Relaxed structures: Al0.8125Ga0.1875N/In0.0625Al0.9375N on AlN(0001)

Each layer is strained to the substrate's lattice, and an alloy is one quasirandom cell.

A superlattice of the two layers (Al44Ga3InN48), relaxed in r2SCAN:
96
Lattice="6.204 0 0 -3.102 5.3728 0 0 0 30.2262" pbc="T T T"
N -0.001 1.791 0.636
N 3.102 1.795 0.65
N -1.555 4.475 0.653
N 1.554 4.475 0.654
Al 1.55 0.897 1.243
Al 4.653 0.897 1.245
Al 0 3.579 1.247
Al 3.101 3.58 1.257
N 1.552 0.897 3.14
N 4.65 0.897 3.144
N 0 3.581 3.148
N 3.101 3.579 3.151
Al 0.001 1.788 3.741
Al -1.553 4.48 3.74
Al 1.552 4.478 3.744
Al 3.1 1.789 3.753
N 0.002 1.752 5.634
N -1.583 4.499 5.634
N 1.582 4.496 5.642
N 3.099 1.789 5.662
Al 1.548 0.894 6.265
Al 4.655 0.897 6.254
Ga -0.003 3.58 6.273
Al 3.105 3.583 6.253
N 1.517 0.876 8.173
N 4.689 0.916 8.151
N -0.032 3.563 8.235
N 3.138 3.603 8.15
Al 0.002 1.785 8.814
Ga 3.103 1.792 8.81
Al -1.555 4.483 8.814
Ga 1.56 4.482 8.822
N 0 1.787 10.722
N -1.554 4.479 10.722
N 3.103 1.792 10.776
N 1.555 4.479 10.784
Al 1.546 0.893 11.34
Al -0.006 3.578 11.333
Al 4.659 0.9 11.352
Al 3.109 3.585 11.354
N 1.549 0.894 13.241
N 4.656 0.898 13.249
N -0.003 3.58 13.238
N 3.105 3.583 13.251
Al 0.001 1.792 13.846
Al 3.101 1.79 13.843
Al -1.549 4.478 13.846
Al 1.549 4.477 13.84
N 0.001 1.792 15.744
N 3.101 1.789 15.742
N -1.549 4.479 15.744
N 1.549 4.478 15.741
Al 1.55 0.896 16.346
Al 4.654 0.896 16.343
Al 0 3.581 16.346
Al 3.102 3.582 16.335
N 1.549 0.897 18.246
N 4.655 0.896 18.245
N 0 3.58 18.246
N 3.102 3.582 18.228
Al 3.102 1.796 18.835
Al -1.556 4.475 18.835
Al 1.556 4.475 18.835
Al 0 1.791 18.855
N 3.102 1.801 20.729
N -1.56 4.472 20.73
N 1.56 4.472 20.73
N 0 1.791 20.768
Al 1.568 0.885 21.331
Al 4.635 0.885 21.331
Al 0 3.602 21.331
Al 3.102 3.582 21.359
N 1.672 0.826 23.211
N 4.532 0.826 23.211
N 0 3.721 23.211
N 3.102 3.582 23.292
In 0 1.791 23.945
Al 3.102 1.78 23.891
Al -1.542 4.483 23.891
Al 1.541 4.483 23.891
N 3.102 1.785 25.822
N -1.547 4.48 25.822
N 1.546 4.48 25.822
N 0 1.791 26.06
Al 3.102 3.582 26.433
Al 1.572 0.883 26.494
Al 4.631 0.883 26.494
Al 0 3.607 26.494
N 3.102 3.582 28.349
N 1.565 0.887 28.387
N 4.638 0.887 28.387
N 0 3.598 28.387
Al -0.001 1.791 28.953
Al 3.102 1.795 28.983
Al -1.555 4.475 28.984
Al 1.554 4.475 28.985
